Relaxed crystal structures

RhB (P63/mmc), relaxed in PBEsol:
{"group": "P6_3/mmc", "cell": {"a": 3.356, "c": 4.084}, "sites": [["Rh", "2c", "1/3", "2/3", 0.25], ["B", "2a", 0, 0, 0]]}

Rh2SiB (P-3m1), relaxed in r2SCAN:
{"group": "P-3m1", "cell": {"a": 3.569, "c": 4.402}, "sites": [["Rh", "2d", "1/3", "2/3", 0.2153], ["B", "1a", 0, 0, 0], ["Si", "1b", 0, 0, 0.5]]}

Rh2GaB (P-3m1), relaxed in r2SCAN:
{"group": "P-3m1", "cell": {"a": 3.076, "c": 6.136}, "sites": [["Rh", "2d", "1/3", "2/3", 0.1892], ["B", "1a", 0, 0, 0], ["Ga", "1b", 0, 0, 0.5]]}

Rh24SiB23 (P-3m1), relaxed in r2SCAN:
{"group": "P-3m1", "cell": {"a": 6.777, "c": 12.382}, "sites": [["Si", "1a", 0, 0, 0], ["B", "2c", 0, 0, 0.1792], ["B", "2c", 0, 0, 0.3374], ["B", "1b", 0, 0, 0.5], ["B", "3e", 0.5, 0, 0], ["B", "3f", 0.5, 0, 0.5], ["B", "6i", 0.5013, 0.4987, 0.1708], ["B", "6i", 0.4995, 0.5005, 0.336], ["Rh", "6i", 0.1737, 0.8263, 0.0869], ["Rh", "2d", "1/3", "2/3", 0.9159], ["Rh", "6i", 0.8331, 0.1669, 0.2511], ["Rh", "2d", "1/3", "2/3", 0.2561], ["Rh", "6i", 0.1664, 0.8336, 0.4177], ["Rh", "2d", "1/3", "2/3", 0.5829]]}

Rh32Be15Si17 (Im-3m), relaxed in r2SCAN:
{"group": "Im-3m", "cell": {"a": 11.412}, "sites": [["Si", "2a", 0, 0, 0], ["Be", "6b", 0, 0.5, 0.5], ["Be", "24h", 0, 0.2503, 0.2503], ["Si", "12e", 0.2549, 0, 0], ["Si", "12d", 0.25, 0, 0.5], ["Si", "8c", 0.25, 0.25, 0.25], ["Rh", "16f", 0.1244, 0.1244, 0.1244], ["Rh", "48k", 0.1253, 0.1253, 0.375]]}

Rh3Be2As (P-3m1), relaxed in r2SCAN:
{"group": "P-3m1", "cell": {"a": 3.992, "c": 5.206}, "sites": [["As", "1a", 0, 0, 0], ["Be", "2d", "1/3", "2/3", 0.3898], ["Rh", "1b", 0, 0, 0.5], ["Rh", "2d", "1/3", "2/3", 0.8284]]}

Rh40Be19Si21 (I4/m), relaxed in r2SCAN:
{"group": "I4/m", "cell": {"a": 12.754, "c": 11.403}, "sites": [["Si", "2a", 0, 0, 0], ["Be", "2b", 0, 0, 0.5], ["Be", "8h", 0.3007, 0.1005, 0], ["Be", "8h", 0.1995, 0.3998, 0], ["Be", "16i", 0.0999, 0.2004, 0.2506], ["Be", "4d", 0, 0.5, 0.25], ["Si", "8h", 0.1019, 0.2038, 0], ["Si", "8h", 0.4002, 0.2998, 0], ["Si", "4c", 0, 0.5, 0], ["Si", "4e", 0, 0, 0.2552], ["Si", "16i", 0.3011, 0.1004, 0.2509], ["Rh", "16i", 0.1493, 0.0499, 0.1245], ["Rh", "16i", 0.0493, 0.3499, 0.1252], ["Rh", "16i", 0.2502, 0.2496, 0.1253], ["Rh", "16i", 0.4503, 0.15, 0.1249], ["Rh", "16i", 0.3495, 0.4496, 0.125]]}

Rh40Be19Si21 (P4/mmm), relaxed in r2SCAN:
{"group": "P4/mmm", "cell": {"a": 4.017, "c": 57.501}, "sites": [["Si", "1a", 0, 0, 0], ["Si", "1c", 0.5, 0.5, 0], ["Si", "2g", 0, 0, 0.0536], ["Be", "2h", 0.5, 0.5, 0.0525], ["Be", "2g", 0, 0, 0.1031], ["Si", "2h", 0.5, 0.5, 0.103], ["Si", "2g", 0, 0, 0.1528], ["Be", "2h", 0.5, 0.5, 0.1527], ["Be", "2g", 0, 0, 0.2024], ["Si", "2h", 0.5, 0.5, 0.2024], ["Si", "2g", 0, 0, 0.252], ["Be", "2h", 0.5, 0.5, 0.252], ["Be", "2g", 0, 0, 0.3016], ["Si", "2h", 0.5, 0.5, 0.3016], ["Si", "2g", 0, 0, 0.3512], ["Be", "2h", 0.5, 0.5, 0.3512], ["Be", "2g", 0, 0, 0.4008], ["Si", "2h", 0.5, 0.5, 0.4008], ["Si", "2g", 0, 0, 0.4504], ["Be", "2h", 0.5, 0.5, 0.4504], ["Be", "1b", 0, 0, 0.5], ["Si", "1d", 0.5, 0.5, 0.5], ["Rh", "4i", 0, 0.5, 0.0276], ["Rh", "4i", 0, 0.5, 0.0784], ["Rh", "4i", 0, 0.5, 0.1281], ["Rh", "4i", 0, 0.5, 0.1777], ["Rh", "4i", 0, 0.5, 0.2273], ["Rh", "4i", 0, 0.5, 0.2768], ["Rh", "4i", 0, 0.5, 0.3264], ["Rh", "4i", 0, 0.5, 0.376], ["Rh", "4i", 0, 0.5, 0.4256], ["Rh", "4i", 0, 0.5, 0.4752]]}
